Relaxed surfaces of Sc10In3Te3 (P-62m)

Miller indices refer to the conventional cell with roughly a = 8.5 Å, c = 6.0 Å. A slab's termination, or an adsorbate's site, needn't be the most stable one. Unless it was free, the lattice is the bulk crystal's, which may come from another functional.

A (0001) slab (6 In, 20 Sc and 6 Te atoms, net moment 5.7 μB), relaxed in r2SCAN+rVV10 with the first 16 atoms held:
32
Lattice="8.427 0 0 -4.2135 7.298 0 0 0 25.3157" pbc="T T F"
Sc 4.213 2.433 10.416
Sc 0 4.865 10.416
Te 3.281 0 11.911
Sc 6.405 0 11.911
Sc 1.011 1.751 11.911
Te -1.64 2.841 11.911
Te 2.573 4.457 11.911
Sc -3.203 5.547 11.911
Sc 4.213 2.433 13.405
Sc 0 4.865 13.405
Sc 1.994 0 14.888
In 5.135 0 14.888
Sc -0.997 1.727 14.888
In 1.646 2.851 14.888
In -2.568 4.447 14.888
Sc 3.216 5.571 14.888
Sc 4.213 2.433 7.486
Sc 0 4.865 7.487
In 5.102 0.002 8.768
In 1.665 2.879 8.768
In 5.874 4.417 8.768
Sc -0.993 1.726 9.156
Sc 3.215 5.575 9.156
Sc -2.222 7.295 9.156
Sc 4.213 2.433 16.506
Sc 0 4.865 16.51
Sc 6.462 0 17.606
Sc 0.982 1.702 17.606
Sc -3.231 5.597 17.606
Te 3.302 0 18.035
Te -1.651 2.86 18.035
Te 2.563 4.438 18.035

A (10-10) slab (6 In, 20 Sc and 6 Te atoms), relaxed in r2SCAN+rVV10:
32
Lattice="5.9551 0 0 0 8.427 0 0 0 27.8996" pbc="T T F"
In 0 2.462 7.377
Te 2.978 5.907 7.379
Sc 1.465 8.412 7.939
Sc 4.49 8.412 7.939
Sc 2.978 3.196 8.47
Sc 0 5.229 8.511
Sc 0 2.279 10.244
Te 2.978 0.963 10.322
Sc 2.978 6.232 10.292
In 0 7.482 10.329
Sc 2.978 3.21 12.07
Sc 0 5.209 12.06
Sc 1.479 0 12.732
Sc 4.476 0 12.732
In 0 2.562 13.133
Te 2.978 5.862 13.147
Te 2.978 1.648 14.752
In 0 6.776 14.767
Sc 1.479 4.213 15.167
Sc 4.476 4.213 15.167
Sc 0 0.996 15.84
Sc 2.978 7.424 15.83
Sc 2.978 2.019 17.608
In 0 3.269 17.57
Te 2.978 5.176 17.578
Sc 0 6.492 17.656
Sc 0 1.016 19.389
Sc 2.978 7.409 19.429
Sc 1.465 4.198 19.96
Sc 4.49 4.198 19.96
Te 2.978 1.694 20.521
In 0 6.676 20.523

A (10-12) slab (12 In, 40 Sc and 12 Te atoms), relaxed in r2SCAN+rVV10:
64
Lattice="8.427 0 0 0 15.764 0 0 0 25.3246" pbc="T T F"
Te 6.931 3.523 7.343
In 5.822 11.492 7.258
Te 3.454 0.83 8
Sc 8.281 6.031 8.027
Sc 4.254 13.777 7.966
Sc 3.25 10.561 8.185
In 0.895 8.847 8.283
Sc 0.971 2.454 8.402
Sc 6.267 9.03 8.744
Sc 6.4 1.132 8.814
Sc 8.396 11.615 8.752
Sc 4.322 3.724 8.878
Sc 3.158 7.419 9.437
Te 6.834 14.122 9.401
Sc 1.083 15.355 9.454
In 5.803 6.324 9.567
In 1.7 4.831 9.993
Te 2.478 12.755 10.038
Sc 5.179 11.756 10.589
Sc 7.388 3.883 10.651
Sc 0.02 7.31 10.747
Sc 4.215 15.21 10.743
Te 7.504 10.132 11.229
In 5.101 2.231 11.319
Sc 2.146 10.151 11.3
Sc 1.976 2.288 11.486
Sc 4.161 5.038 11.714
Sc 8.42 12.963 11.701
Sc 7.424 0.654 11.994
Sc 5.232 8.501 11.976
Te 2.55 7.498 12.427
In 1.655 15.349 12.432
Te 6.763 6.008 12.897
In 5.869 13.921 12.891
Sc 1.018 5.005 13.347
Sc 3.21 12.852 13.328
Sc 4.207 0.542 13.622
Sc 8.374 8.468 13.61
Sc 6.189 11.218 13.837
Sc 6.359 3.355 14.023
In 0.888 11.275 14.005
Te 3.291 3.374 14.094
Sc 4.234 6.196 14.576
Sc 0.002 14.06 14.58
Sc 0.966 1.75 14.735
Sc 3.175 9.623 14.673
Te 6.692 0.751 15.285
In 5.913 8.675 15.33
In 1.59 7.182 15.756
Sc 7.372 6.086 15.886
Sc 5.296 13.914 15.869
Te 2.621 15.148 15.923
Sc 0.108 9.781 16.445
Sc 2.186 12.374 16.509
Sc 4.183 1.891 16.571
Sc 2.054 4.475 16.579
Sc 5.185 11.052 16.921
In 5.108 4.659 17.04
Sc 7.463 2.945 17.138
Sc 4.067 7.475 17.297
Te 7.667 12.675 17.323
Sc 0.041 15.492 17.358
Te 2.718 9.983 17.981
In 1.609 2.014 18.065

A (11-22) slab (15 In, 50 Sc and 15 Te atoms, net moment 0.6 μB), relaxed in r2SCAN+rVV10 with the first 22 atoms held:
80
Lattice="10.3188 0 0 0 14.5959 0 0 0 25.9881" pbc="T T F"
Sc 0.81 5.571 11.206
Te 5.917 7.298 11.243
Sc 0.81 9.025 11.206
In 9.562 0 12.313
Sc 4.33 1.751 12.365
Sc 4.33 12.845 12.365
In 8.97 4.447 12.731
In 8.97 10.149 12.731
Sc 8.686 7.298 12.932
Sc 0.852 2.433 12.993
Sc 6.018 4.865 13.002
Sc 3.365 7.298 13.046
Sc 6.018 9.731 13.002
Sc 0.852 12.163 12.993
Te 3.054 4.457 13.266
Te 3.054 10.139 13.266
Sc 7.688 1.727 13.638
Sc 7.688 12.869 13.638
Te 2.476 0 13.675
In 6.121 7.298 14.745
Sc 0.889 5.547 14.796
Sc 0.889 9.049 14.796
In 6.09 0.002 7.283
Sc 1.153 1.738 7.816
In 5.433 4.452 7.777
In 5.429 10.156 7.781
Sc 1.15 12.844 7.821
Sc 7.534 2.446 8.047
Te 9.844 4.344 8.049
Te 9.846 10.248 8.047
Sc 7.54 12.145 8.042
Sc 2.494 4.718 8.062
Sc 2.488 9.872 8.06
Sc 5.343 7.301 8.289
Sc 9.999 7.303 8.582
Te 9.318 14.59 8.673
Sc 4.323 1.748 8.874
Sc 4.322 12.875 8.883
In 2.549 7.294 9.583
Sc 7.72 5.457 9.875
Sc 7.724 9.136 9.867
In 2.109 2.862 10.37
In 2.112 11.722 10.373
Sc 9.441 2.422 10.524
Sc 4.269 4.93 10.507
Sc 4.264 9.657 10.508
Sc 9.445 12.162 10.523
Sc 6.787 0.001 10.55
Sc 1.808 14.589 10.579
Te 6.465 2.853 10.82
Te 6.465 11.744 10.813
In 5.548 2.844 15.173
In 5.551 11.75 15.176
Sc 5.252 -0.001 15.431
Sc 7.764 9.702 15.443
Sc 10.261 0.002 15.453
Sc 2.602 2.445 15.507
Sc 7.755 4.901 15.452
Sc 2.607 12.153 15.507
Te 9.951 2.87 15.623
Te 9.955 11.73 15.622
Sc 4.266 5.474 16.029
Sc 4.275 9.117 16.03
Te 9.429 7.3 16.311
Sc 7.785 1.774 17.138
Sc 7.796 12.833 17.134
In 2.707 0 17.269
Sc 1.859 7.3 17.436
Sc 6.831 7.295 17.621
In 2.18 4.403 17.817
In 2.184 10.194 17.81
Sc 4.469 2.415 17.917
Sc 9.607 4.778 17.876
Sc 9.606 9.833 17.869
Sc 4.463 12.182 17.921
Sc 0.687 1.803 18.161
Sc 0.69 12.791 18.163
Te 6.695 4.459 18.297
Te 6.686 10.134 18.281
Te 6.063 14.594 18.592
